Relaxed structures: In0.9375Al0.0625As0.875Sb0.125/In0.8125Al0.1875As0.5Sb0.5 on GaSb(001)

Each layer is strained to the substrate's lattice, and an alloy is one quasirandom cell.

A superlattice of the two layers (Al5As34In43Sb14), relaxed in r2SCAN:
96
Lattice="8.6394 0 0 0 8.6394 0 0 0 37.3989" pbc="T T T"
In 4.273 8.637 0.71
In 0.039 0.068 0.815
In 4.305 4.323 0.824
In 0.005 4.274 0.932
As 6.45 0.006 2.223
As 2.184 0.01 2.332
As 2.193 4.318 2.411
As 6.438 4.32 2.384
In 6.441 2.098 3.819
In 6.448 6.548 3.822
In 2.192 2.136 3.891
In 2.186 6.512 3.887
As 8.611 2.136 5.324
As 8.612 6.511 5.331
As 4.344 2.033 5.412
As 4.343 6.608 5.432
In 4.399 4.304 6.775
In 8.54 4.323 6.799
Al 4.331 0.021 6.859
In 8.635 0.006 6.887
As 2.285 0.036 8.281
As 6.361 0.025 8.287
Sb 2.166 4.309 8.402
As 6.454 4.3 8.392
In 6.371 6.514 9.821
In 6.452 2.126 9.911
In 2.293 6.623 9.918
In 2.189 2.041 10.006
Sb 8.623 6.532 11.443
As 4.35 2.119 11.518
As 8.615 2.102 11.455
As 4.361 6.52 11.522
In 0.007 4.233 13.001
In 4.326 4.314 12.988
In 4.369 0.005 13.103
In 8.599 0.081 13.131
As 2.168 4.304 14.509
As 6.485 4.303 14.52
As 2.159 0.015 14.578
As 6.489 0.018 14.692
In 2.145 6.457 16.044
In 2.155 2.182 16.073
In 6.496 2.226 16.14
In 6.509 6.416 16.106
As 4.299 2.183 17.581
As 0.035 6.354 17.646
As 4.303 6.458 17.564
As 0.035 2.279 17.662
In 4.317 0.005 19.046
In 0.014 8.629 19.034
Al 0.106 4.322 19.095
In 4.231 4.316 19.114
As 2.062 4.315 20.616
Sb 6.572 4.316 20.628
Sb 2.157 0 20.778
Sb 6.489 0.02 20.763
In 2.117 2.307 22.338
In 2.166 6.327 22.32
In 6.42 6.437 22.4
In 6.508 2.221 22.452
As 4.28 2.197 23.861
As 4.277 6.418 23.906
As 0.028 2.309 23.981
Sb 8.634 6.358 24.075
In 4.253 0.005 25.35
In 0.072 0.141 25.469
In 4.325 4.283 25.462
Al 8.625 4.176 25.583
As 2.083 4.265 26.895
As 2.192 0.036 26.985
As 6.543 4.159 26.97
Sb 6.453 0.1 27.097
In 2.117 6.446 28.384
In 2.216 2.184 28.517
In 6.533 6.309 28.504
Al 6.403 2.302 28.6
As 4.388 2.256 30.013
Sb 4.286 6.439 30.11
Sb 8.576 2.279 30.161
Sb 0.052 6.346 30.252
In 4.362 0.156 31.59
In 8.611 0.018 31.779
In 4.236 4.211 31.777
Al 0.13 4.28 31.899
Sb 2.226 0.059 33.377
As 2.116 4.239 33.359
Sb 6.546 4.274 33.356
Sb 6.419 0.049 33.456
In 2.247 6.374 34.912
In 2.14 2.243 35.105
In 6.35 6.444 35.067
In 6.494 2.201 35.21
Sb 0.026 6.45 36.599
As 4.254 6.431 36.628
As 0.028 2.209 36.701
As 4.287 2.208 36.654
